Relaxed structures from a DFT study of an O vacancy near the interface of orthorhombic Hf0.5Zr0.5O2(100) on amorphous SiO2

They can include metastable forms and reference structures, such as a clean host or a free molecule. Learned potentials proposed many of the starting structures, and made any amorphous part.

A periodic cell (Hf25O173Si37Zr25, charge +1, net moment 1 μB), relaxed in r2SCAN:
260
Lattice="11.3069 0 0 0.0483 11.343 0 0 0 25.8547" pbc="T T T"
O 9.29 1.775 0.036
O 11.169 10.255 0
O 2.858 6.009 0.142
O 4.931 7.659 0.225
O 7.251 8.853 0.238
O 4.871 4.152 0.349
O 0.342 6.791 0.261
O 2.425 10.913 0.35
Zr 9.096 4.163 0.925
Hf 1.079 4.995 0.945
Zr 2.368 1.837 0.956
Hf 3.532 9.298 1.042
Zr 11.275 8.597 1.168
Zr 6.799 10.7 1.245
Hf 5.839 2.807 1.341
Zr 4.618 5.855 1.295
Hf 10.428 0.592 1.391
Hf 8.211 7.404 1.368
O 8.76 10.746 1.692
O 4.218 1.616 1.761
O 10.88 3.674 1.777
O 6.583 6.196 1.824
O 1.842 8.446 1.853
O 0.891 1.082 2.429
O 7.649 3.322 2.354
O 1.98 3.406 2.436
O 5.29 10.082 2.374
O 8.882 5.607 2.543
O 9.883 7.929 2.53
O 3.155 5.577 2.636
O 4.135 7.906 2.64
O 6.462 1.027 2.663
O 10.997 10.244 2.652
O 0.662 6.129 2.892
O 7.457 8.676 2.935
O 9.73 1.634 3.022
O 5.249 4.043 2.957
O 2.982 10.738 3.003
Zr 4.57 0.511 3.603
Zr 0.219 2.851 3.597
Zr 7.038 5.126 3.629
Zr 2.397 7.333 3.612
Zr 9.237 9.695 3.706
Hf 5.626 8.592 3.945
Hf 7.913 1.815 3.984
Hf 3.385 4.081 4.013
Hf 10.281 6.307 4.002
Hf 1.223 10.884 3.963
O 3.466 1.989 4.431
O 5.796 6.53 4.434
O 10.302 4.244 4.479
O 1.206 8.797 4.465
O 8.054 11.109 4.481
O 0.467 1.285 5.001
O 7.266 3.558 5.014
O 9.541 8.095 5.034
O 5.032 10.341 5.007
O 2.719 5.816 5.106
O 1.646 3.556 5.221
O 8.443 5.833 5.192
O 3.914 8.084 5.242
O 6.146 1.302 5.29
O 10.682 10.387 5.251
O 6.937 8.817 5.646
O 9.14 2.016 5.71
O 4.658 4.257 5.686
O 0.16 6.525 5.691
O 2.439 11.084 5.693
Zr 2.273 1.801 6.279
Zr 9.075 4.084 6.285
Zr 4.542 6.35 6.278
Zr 0.043 8.639 6.264
Zr 6.819 10.898 6.273
Hf 10.331 0.639 6.6
Hf 5.823 2.882 6.647
Hf 8.093 7.432 6.581
Hf 3.619 9.684 6.604
Hf 1.332 5.138 6.656
O 10.914 3.979 7.144
O 6.401 6.236 7.083
O 1.897 8.561 7.107
O 8.649 10.838 7.143
O 4.105 1.744 7.162
O 0.792 1.137 7.586
O 9.863 7.961 7.626
O 5.374 10.242 7.642
O 7.59 3.44 7.694
O 3.116 5.663 7.682
O 8.75 5.697 7.831
O 11.005 10.228 7.818
O 1.954 3.403 7.943
O 4.247 7.989 7.851
O 6.495 1.17 7.958
O 0.718 6.275 8.329
O 7.482 8.569 8.306
O 9.728 1.766 8.398
O 5.203 3.957 8.406
O 3.03 10.826 8.358
Zr 6.91 5.23 8.909
Zr 2.475 7.442 8.88
Zr 9.183 9.752 8.882
Zr 4.713 0.653 8.963
Zr 0.14 2.894 8.956
Hf 1.187 10.842 9.145
Hf 10.178 6.437 9.179
Hf 7.897 1.941 9.347
Hf 5.672 8.716 9.284
Hf 3.392 4.047 9.358
O 1.178 8.785 9.64
O 5.663 6.619 9.67
O 10.284 4.374 9.819
O 8.241 11.29 9.943
O 3.489 1.977 9.981
O 0.591 1.229 10.114
O 9.576 8.174 10.227
O 5.122 10.475 10.248
O 2.69 5.836 10.255
O 7.271 3.72 10.409
O 8.381 5.996 10.4
O 10.679 10.4 10.361
O 3.862 8.217 10.536
O 6.153 1.475 10.628
O 1.577 3.555 10.661
O 6.996 8.967 10.927
O 4.632 4.312 11.049
O 11.279 6.565 11.019
O 9.14 2.224 11.13
O 2.233 10.858 11.123
Zr 2.145 1.571 11.538
Zr 9.012 4.301 11.501
Zr 4.421 6.419 11.453
Zr 0.109 8.688 11.451
Hf 9.982 0.437 11.672
Zr 6.715 10.981 11.68
Hf 8.214 7.584 11.839
Hf 1.189 5.282 11.875
Hf 5.876 3.071 12.128
O 6.358 6.406 12.152
O 1.807 8.248 12.288
Hf 3.335 9.527 12.305
O 10.827 4.008 12.543
O 0.24 1.503 12.627
O 8.445 11.132 12.581
O 2.972 5.824 12.844
O 9.864 8.219 12.895
O 3.449 1.023 12.987
O 8.757 5.838 13.004
O 10.959 10.358 12.951
O 6.064 1.294 13.145
O 5.144 10.414 13.092
O 7.426 3.84 13.244
O 4.587 7.773 13.181
O 1.834 3.283 13.354
Si 0.217 2.88 13.459
O 7.263 8.328 13.523
O 4.498 3.453 13.588
Si 6.082 7.274 13.568
Si 4.774 0.527 13.797
O 0.765 5.882 13.796
Si 10.316 9.315 14.031
Si 7.793 5.187 14.162
O 2.682 9.897 14.163
Si 2.249 6.152 14.338
Si 3.138 3.536 14.421
O 6.468 6.063 14.621
O 0.286 8.755 14.835
O 10.867 2.645 14.878
O 2.869 4.923 15.2
O 2.518 7.477 15.196
Si 1.862 8.964 15.179
O 9.192 9.645 15.153
O 4.764 0.685 15.426
O 2.893 2.393 15.544
O 8.667 5.008 15.511
O 0.323 0.308 15.96
Si 11.007 1.767 16.235
Si 4.144 1.849 16.404
O 9.492 7.386 16.449
O 5.143 3.14 16.586
Si 9.224 8.979 16.647
Si 9.408 5.799 16.732
O 1.795 9.594 16.694
O 9.523 1.518 16.84
O 10.824 5.07 17.041
Si 0.548 10.524 17.137
O 0.564 2.681 17.253
O 10.471 9.696 17.414
O 7.566 3.096 17.488
O 7.833 9.204 17.505
Si 6.079 3.595 17.827
O 3.713 1.403 17.916
Si 8.776 2.236 18.081
Si 11.181 3.88 18.095
O 8.657 5.604 18.138
O 6.12 5.177 18.225
O 0.791 0.057 18.478
O 9.865 3.203 18.799
Si 7.152 8.951 18.976
O 8.151 1.146 19.101
O 5.568 2.765 19.117
Si 7.378 5.838 19.055
O 0.864 4.384 19.243
O 5.539 9.095 19.25
Si 4.269 1.85 19.388
O 7.385 7.41 19.38
O 1.445 6.932 19.675
O 0.676 9.39 19.996
O 7.846 10.006 20.008
Si 0.411 10.962 19.969
Si 8.556 0.064 20.221
O 4.747 0.539 20.195
O 10.169 11.211 20.248
Si 1.312 5.46 20.332
O 3.312 2.642 20.451
O 7.52 5.057 20.47
O 3.169 8.788 20.51
Si 1.637 8.263 20.576
Si 4.775 8.807 20.67
O 2.773 5.122 20.92
O 1.148 0.441 21.096
O 5.184 4.213 21.332
O 5.261 7.428 21.374
Si 3.623 3.888 21.479
O 0.281 5.526 21.59
O 8.193 0.719 21.692
Si 4.717 0.15 21.765
Si 6.667 4.611 21.756
O 5.181 9.948 21.766
O 1.068 7.97 22.07
O 7.416 3.255 22.338
O 3.321 0.393 22.466
Si 7.242 1.686 22.503
Si 1.739 0.648 22.569
O 5.767 1.114 22.592
Si 0.478 6.623 22.78
O 6.553 5.752 22.889
Si 5.502 6.998 22.921
O 1.416 2.127 23.141
O 3.37 3.694 23.069
O 10.413 6.747 23.624
O 1.213 10.916 23.645
O 4.118 6.652 23.658
O 1.636 6.211 23.812
O 6.198 8.206 23.758
Si 2.499 2.856 24.151
Si 2.832 6.939 24.643
O 3.302 1.741 24.98
O 2.669 8.473 25.125
Si 7.852 1.935 25.227
Si 10.188 6.452 25.223
Si 5.867 8.679 25.248
Si 1.121 11.089 25.237
O 1.841 3.582 25.494
O 10.671 4.808 25.499
O 7.415 3.434 25.564
O 5.191 10.108 25.602
O 6.675 1.036 25.844
O 0.57 1.215 25.753
O 8.625 5.908 25.771
O 9.671 7.987 25.817

A periodic cell (Hf25O173Si37Zr25), relaxed in r2SCAN:
260
Lattice="11.3069 0 0 0.0483 11.343 0 0 0 25.8547" pbc="T T T"
O 6.686 1.056 0.051
O 9.251 1.789 0.069
O 2.859 5.989 0.152
O 4.93 7.637 0.235
O 0.331 6.767 0.28
O 7.248 8.84 0.265
O 4.86 4.105 0.369
O 2.421 10.896 0.359
Zr 9.082 4.094 0.886
Hf 1.068 4.963 0.933
Zr 2.394 1.823 0.958
Hf 3.537 9.28 1.043
Zr 11.279 8.604 1.144
Zr 6.804 10.722 1.221
Hf 5.902 2.763 1.312
Zr 4.629 5.812 1.288
Hf 10.41 0.615 1.365
Hf 8.224 7.38 1.374
O 8.765 10.726 1.695
O 4.238 1.585 1.758
O 10.885 3.63 1.768
O 6.587 6.177 1.823
O 1.838 8.425 1.855
O 0.896 1.077 2.424
O 7.671 3.311 2.387
O 1.998 3.4 2.436
O 5.317 10.074 2.379
O 8.889 5.591 2.547
O 9.91 7.915 2.522
O 11.007 10.236 2.638
O 6.473 1.021 2.694
O 3.187 5.574 2.654
O 4.135 7.914 2.652
O 0.678 6.088 2.905
O 9.742 1.608 3.046
O 5.27 4.026 2.968
O 7.485 8.621 2.971
O 2.991 10.725 3.004
Zr 4.582 0.5 3.595
Zr 0.232 2.84 3.588
Zr 7.046 5.108 3.621
Zr 2.402 7.317 3.607
Zr 9.248 9.686 3.69
Hf 5.64 8.58 3.942
Hf 1.226 10.878 3.948
Hf 7.926 1.807 3.993
Hf 3.411 4.069 4.01
Hf 10.287 6.29 3.99
O 3.477 1.976 4.435
O 5.802 6.518 4.442
O 10.308 4.226 4.485
O 1.216 8.787 4.467
O 8.064 11.089 4.491
O 0.481 1.276 5.002
O 7.276 3.55 5.035
O 9.554 8.086 5.032
O 5.044 10.33 5.011
O 2.732 5.806 5.114
O 1.661 3.545 5.227
O 8.455 5.823 5.201
O 3.924 8.075 5.249
O 10.692 10.379 5.248
O 6.16 1.291 5.31
O 9.15 2.006 5.728
O 4.668 4.245 5.7
O 0.168 6.512 5.695
O 6.939 8.804 5.665
O 2.445 11.073 5.695
Zr 2.286 1.79 6.273
Zr 9.087 4.077 6.284
Zr 4.555 6.343 6.274
Zr 0.055 8.627 6.254
Zr 6.832 10.884 6.273
Hf 10.346 0.628 6.596
Hf 8.107 7.421 6.576
Hf 3.63 9.676 6.598
Hf 5.84 2.874 6.652
Hf 1.346 5.129 6.653
O 6.414 6.227 7.093
O 1.906 8.551 7.111
O 4.115 1.738 7.171
O 10.927 3.971 7.152
O 8.661 10.832 7.152
O 0.802 1.131 7.589
O 9.873 7.955 7.63
O 5.383 10.237 7.648
O 7.604 3.434 7.709
O 3.128 5.655 7.689
O 8.764 5.69 7.839
O 11.019 10.22 7.819
O 4.259 7.982 7.857
O 6.507 1.163 7.972
O 1.965 3.396 7.953
O 0.73 6.268 8.335
O 7.495 8.563 8.316
O 9.742 1.757 8.411
O 5.217 3.95 8.418
O 3.039 10.819 8.363
Zr 6.921 5.226 8.912
Zr 2.484 7.436 8.878
Zr 9.196 9.746 8.881
Zr 4.721 0.648 8.963
Zr 0.149 2.888 8.956
Hf 1.197 10.837 9.145
Hf 10.19 6.433 9.181
Hf 5.683 8.712 9.283
Hf 7.908 1.938 9.351
Hf 3.403 4.044 9.358
O 1.19 8.779 9.647
O 5.674 6.616 9.676
O 10.299 4.369 9.83
O 3.502 1.973 9.991
O 8.257 11.286 9.955
O 0.607 1.224 10.118
O 9.589 8.169 10.233
O 2.7 5.832 10.261
O 5.133 10.471 10.254
O 7.283 3.718 10.42
O 8.394 5.992 10.406
O 10.692 10.395 10.364
O 3.872 8.214 10.54
O 6.166 1.472 10.635
O 1.59 3.549 10.676
O 7.006 8.964 10.935
O 11.29 6.56 11.029
O 9.149 2.222 11.141
O 4.642 4.31 11.055
O 2.246 10.855 11.128
Zr 2.155 1.569 11.544
Zr 9.024 4.298 11.508
Zr 4.43 6.416 11.454
Zr 0.121 8.685 11.457
Hf 9.989 0.432 11.673
Zr 6.726 10.979 11.683
Hf 8.225 7.582 11.842
Hf 1.198 5.274 11.881
Hf 5.887 3.07 12.131
O 6.369 6.405 12.156
O 1.819 8.247 12.293
Hf 3.349 9.525 12.306
O 0.248 1.499 12.631
O 10.836 4.002 12.559
O 8.455 11.129 12.59
O 2.981 5.821 12.847
O 9.871 8.22 12.902
O 3.459 1.02 12.996
O 8.766 5.837 13.01
O 10.968 10.357 12.954
O 6.076 1.293 13.149
O 5.156 10.413 13.098
O 4.597 7.771 13.184
O 7.434 3.839 13.253
O 1.84 3.272 13.379
Si 0.222 2.87 13.474
O 7.273 8.325 13.53
O 4.505 3.449 13.591
Si 6.091 7.272 13.571
Si 4.787 0.526 13.804
O 0.776 5.879 13.802
Si 10.324 9.317 14.038
Si 7.801 5.188 14.169
O 2.694 9.894 14.164
Si 2.26 6.148 14.342
Si 3.151 3.529 14.437
O 6.472 6.06 14.624
O 0.298 8.753 14.834
O 10.857 2.627 14.886
O 2.882 4.922 15.206
O 2.528 7.476 15.198
Si 1.872 8.963 15.18
O 9.206 9.658 15.163
O 4.788 0.686 15.432
O 8.672 5.017 15.52
O 2.924 2.393 15.568
O 0.334 0.313 15.977
Si 11.009 1.767 16.258
Si 4.183 1.852 16.422
O 9.49 7.4 16.444
O 5.182 3.146 16.584
Si 9.414 5.814 16.739
Si 9.232 8.993 16.662
O 1.81 9.595 16.693
O 9.538 1.514 16.889
O 10.835 5.085 17.033
Si 0.567 10.525 17.151
O 0.576 2.698 17.252
O 10.494 9.69 17.419
O 7.598 3.112 17.503
O 7.852 9.233 17.526
Si 6.109 3.619 17.831
O 3.768 1.398 17.933
Si 8.793 2.25 18.129
Si 11.198 3.901 18.095
O 6.148 5.207 18.207
O 8.678 5.63 18.15
O 0.818 0.048 18.492
O 9.892 3.231 18.814
Si 7.176 8.99 19.01
O 5.589 2.803 19.118
Si 7.393 5.865 19.066
O 8.163 1.189 19.165
O 0.891 4.418 19.226
O 5.559 9.12 19.278
Si 4.321 1.856 19.411
O 7.408 7.44 19.387
O 1.486 6.951 19.695
O 0.676 9.391 20.023
O 7.867 10.045 20.035
Si 0.419 10.967 19.986
O 4.822 0.565 20.224
O 10.183 11.241 20.245
Si 8.563 0.114 20.306
Si 1.331 5.474 20.339
O 3.336 2.646 20.451
O 7.529 5.077 20.466
O 3.184 8.825 20.538
Si 1.659 8.281 20.602
Si 4.795 8.839 20.702
O 2.773 5.114 20.948
O 1.182 0.435 21.1
O 5.192 4.251 21.313
O 5.263 7.445 21.39
Si 3.649 3.887 21.485
O 0.282 5.542 21.582
Si 4.809 0.193 21.808
O 8.244 0.723 21.777
Si 6.695 4.574 21.754
O 5.214 9.968 21.796
O 1.091 7.97 22.095
O 7.428 3.239 22.301
O 3.374 0.422 22.457
Si 1.793 0.649 22.565
O 5.847 1.108 22.646
Si 7.365 1.679 22.746
Si 0.489 6.619 22.788
O 6.566 5.737 22.881
Si 5.517 6.976 22.924
O 1.446 2.125 23.136
O 3.408 3.684 23.079
O 10.424 6.736 23.632
O 1.263 10.916 23.644
O 4.129 6.636 23.667
O 1.642 6.191 23.821
O 6.215 8.175 23.778
Si 2.527 2.845 24.15
Si 2.842 6.918 24.651
O 3.314 1.721 24.984
Si 7.843 1.903 25.082
O 2.666 8.451 25.134
Si 10.188 6.429 25.228
Si 1.131 11.092 25.231
Si 5.873 8.655 25.262
O 1.861 3.57 25.491
O 10.675 4.78 25.488
O 7.409 3.399 25.605
O 5.188 10.084 25.603
O 0.582 1.218 25.748
O 8.633 5.884 25.777
O 9.671 7.973 25.812
O 11.163 10.263 25.83

A periodic cell (Hf25O173Si37Zr25, charge +2), relaxed in r2SCAN:
260
Lattice="11.3069 0 0 0.0483 11.343 0 0 0 25.8547" pbc="T T T"
O 9.706 7.918 0.018
O 2.887 6.043 0.114
O 11.231 10.202 0.11
O 0.407 6.789 0.238
O 4.953 7.679 0.195
O 7.298 8.779 0.186
O 9.462 1.969 0.279
O 2.485 10.938 0.335
O 4.89 4.256 0.374
Zr 2.393 1.85 0.952
Zr 9.172 4.157 1.024
Hf 1.169 5.032 0.978
Hf 3.588 9.326 1.021
Zr 4.619 5.951 1.326
Zr 11.313 8.52 1.255
Zr 6.925 10.561 1.289
Hf 8.229 7.378 1.38
Hf 10.544 0.55 1.484
Hf 5.789 2.954 1.467
O 4.24 1.688 1.785
O 8.87 10.756 1.759
O 10.937 3.815 1.886
O 6.597 6.221 1.868
O 1.909 8.496 1.861
O 7.663 3.407 2.429
O 5.293 10.129 2.376
O 0.953 1.099 2.477
O 6.579 1.067 2.457
O 2.01 3.409 2.45
O 3.095 5.599 2.605
O 8.913 5.644 2.587
O 4.189 7.908 2.635
O 9.85 7.965 2.579
O 11.07 10.228 2.731
O 7.443 8.804 2.843
O 0.664 6.29 2.883
O 5.246 4.143 3.016
O 3.024 10.79 3.04
O 9.79 1.679 3.051
Zr 4.619 0.545 3.583
Zr 2.432 7.385 3.631
Zr 0.252 2.876 3.652
Zr 7.083 5.183 3.692
Zr 9.281 9.729 3.75
Hf 7.954 1.856 3.983
Hf 3.378 4.116 4.033
Hf 10.311 6.35 4.043
Hf 5.646 8.645 3.959
Hf 1.281 10.908 4.021
O 3.495 2.015 4.436
O 10.348 4.29 4.518
O 5.84 6.596 4.462
O 1.257 8.83 4.505
O 8.062 11.157 4.457
O 0.501 1.308 5.039
O 7.295 3.595 5.045
O 5.061 10.385 5.014
O 2.747 5.854 5.105
O 9.574 8.121 5.064
O 6.166 1.349 5.215
O 1.67 3.588 5.235
O 8.474 5.866 5.222
O 3.946 8.125 5.246
O 10.706 10.413 5.283
O 6.998 8.867 5.616
O 9.168 2.043 5.708
O 4.676 4.293 5.694
O 0.199 6.561 5.716
O 2.469 11.111 5.738
Zr 2.312 1.83 6.305
Zr 9.107 4.112 6.316
Zr 4.57 6.384 6.293
Zr 0.077 8.668 6.302
Zr 6.847 10.947 6.265
Hf 10.36 0.67 6.627
Hf 5.852 2.917 6.646
Hf 8.116 7.471 6.606
Hf 3.655 9.714 6.628
Hf 1.36 5.171 6.68
O 6.427 6.269 7.094
O 1.931 8.594 7.134
O 8.673 10.854 7.138
O 4.151 1.758 7.155
O 10.951 4.006 7.162
O 0.829 1.161 7.606
O 9.893 7.985 7.644
O 5.419 10.266 7.639
O 7.62 3.467 7.706
O 3.146 5.694 7.693
O 8.775 5.724 7.841
O 11.031 10.257 7.838
O 6.536 1.198 7.926
O 1.996 3.425 7.938
O 4.28 8.014 7.862
O 0.75 6.3 8.345
O 7.506 8.589 8.311
O 9.757 1.789 8.399
O 5.232 3.979 8.4
O 3.071 10.849 8.38
Zr 6.937 5.252 8.921
Zr 2.509 7.469 8.902
Zr 9.208 9.777 8.896
Zr 4.759 0.676 8.963
Zr 0.181 2.918 8.969
Hf 10.205 6.457 9.193
Hf 1.223 10.857 9.16
Hf 5.702 8.735 9.298
Hf 7.929 1.961 9.351
Hf 3.424 4.073 9.363
O 5.689 6.638 9.681
O 1.202 8.803 9.653
O 10.302 4.391 9.815
O 8.256 11.307 9.939
O 3.524 1.998 9.974
O 0.622 1.244 10.119
O 9.597 8.195 10.236
O 5.165 10.499 10.24
O 2.723 5.86 10.267
O 7.297 3.736 10.409
O 8.406 6.013 10.408
O 10.704 10.421 10.375
O 6.181 1.491 10.619
O 1.6 3.581 10.633
O 3.891 8.242 10.556
O 7.022 8.978 10.938
O 11.304 6.584 11.022
O 9.169 2.236 11.129
O 4.657 4.328 11.052
O 2.256 10.866 11.138
Zr 2.183 1.586 11.524
Zr 9.039 4.315 11.503
Zr 4.452 6.44 11.469
Zr 0.13 8.705 11.459
Hf 10.014 0.454 11.69
Zr 6.74 10.991 11.684
Hf 1.227 5.31 11.874
Hf 8.238 7.593 11.851
Hf 5.905 3.08 12.12
O 6.385 6.412 12.168
O 1.822 8.254 12.307
Hf 3.341 9.535 12.347
O 10.866 4.029 12.516
O 0.285 1.517 12.624
O 8.469 11.147 12.582
O 3.002 5.853 12.855
O 9.898 8.213 12.894
O 3.473 1.036 12.977
O 8.785 5.842 13.013
O 10.973 10.365 12.973
O 6.084 1.301 13.146
O 5.162 10.419 13.093
O 7.455 3.84 13.229
O 4.616 7.782 13.207
O 1.891 3.328 13.281
Si 0.279 2.912 13.42
O 7.29 8.335 13.532
O 4.548 3.476 13.593
Si 6.112 7.279 13.587
Si 4.792 0.533 13.791
O 0.792 5.895 13.798
Si 10.334 9.305 14.038
Si 7.819 5.177 14.159
O 2.689 9.904 14.207
Si 2.27 6.174 14.35
Si 3.168 3.569 14.384
O 6.509 6.066 14.636
O 10.992 2.699 14.86
O 0.295 8.754 14.86
O 9.182 9.58 15.144
O 2.896 4.936 15.195
O 2.527 7.489 15.231
Si 1.865 8.974 15.225
O 4.738 0.675 15.421
O 2.868 2.403 15.47
O 8.693 4.94 15.499
O 0.328 0.276 15.941
Si 11.063 1.763 16.173
Si 4.064 1.826 16.371
O 9.494 7.309 16.49
O 9.527 1.561 16.643
Si 9.201 8.903 16.627
O 5.083 3.073 16.666
Si 9.403 5.716 16.744
O 1.759 9.596 16.748
O 10.814 4.999 17.093
Si 0.485 10.514 17.15
O 0.588 2.624 17.259
O 7.776 9.097 17.436
O 10.412 9.665 17.412
O 7.515 2.935 17.529
O 3.525 1.404 17.852
Si 6.04 3.4 17.92
Si 8.802 2.102 17.965
Si 11.162 3.781 18.117
O 8.595 5.449 18.109
O 6.066 4.958 18.382
O 0.6 0.096 18.491
O 9.842 3.052 18.77
O 8.291 0.851 18.853
Si 7.087 8.804 18.886
Si 7.359 5.696 19.072
O 5.553 2.437 19.166
O 5.477 8.941 19.168
Si 4.088 1.722 19.34
O 0.8 4.259 19.311
O 7.339 7.277 19.303
O 1.31 6.843 19.648
O 0.834 9.399 19.897
O 7.771 9.84 19.943
Si 0.362 10.914 19.989
O 4.282 0.291 20.051
Si 8.595 11.199 20.076
Si 1.249 5.384 20.345
O 3.278 2.612 20.443
O 10.115 10.934 20.39
O 7.564 5.007 20.535
Si 1.597 8.166 20.534
O 3.172 8.525 20.522
Si 4.766 8.648 20.61
O 2.747 5.103 20.885
O 1.029 0.456 21.122
O 5.17 4.198 21.265
O 5.356 7.33 21.349
O 8.01 0.706 21.405
Si 3.6 3.875 21.445
O 0.265 5.45 21.637
Si 4.517 11.322 21.62
O 5.128 9.852 21.664
Si 6.63 4.599 21.772
Si 6.921 1.696 21.893
O 0.936 7.951 22.003
O 5.515 1.124 22.221
O 7.297 3.154 22.324
O 3.186 0.178 22.509
Si 1.633 0.599 22.601
Si 0.441 6.602 22.777
Si 5.519 6.974 22.924
O 3.368 3.685 23.038
O 6.525 5.681 22.951
O 1.431 2.096 23.172
O 4.114 6.678 23.626
O 10.39 6.696 23.646
O 6.213 8.206 23.72
O 1.074 10.895 23.683
O 1.644 6.267 23.782
Si 2.523 2.853 24.15
Si 2.839 6.979 24.621
O 3.357 1.766 24.984
O 2.703 8.514 25.106
Si 10.216 6.405 25.248
Si 5.903 8.689 25.212
O 7.336 0.361 25.339
Si 1.133 11.046 25.277
O 1.868 3.584 25.503
O 10.718 4.791 25.55
Si 8.01 1.721 25.597
O 5.245 10.11 25.621
O 7.249 3.086 25.697
O 0.593 1.183 25.791
O 8.633 5.832 25.799
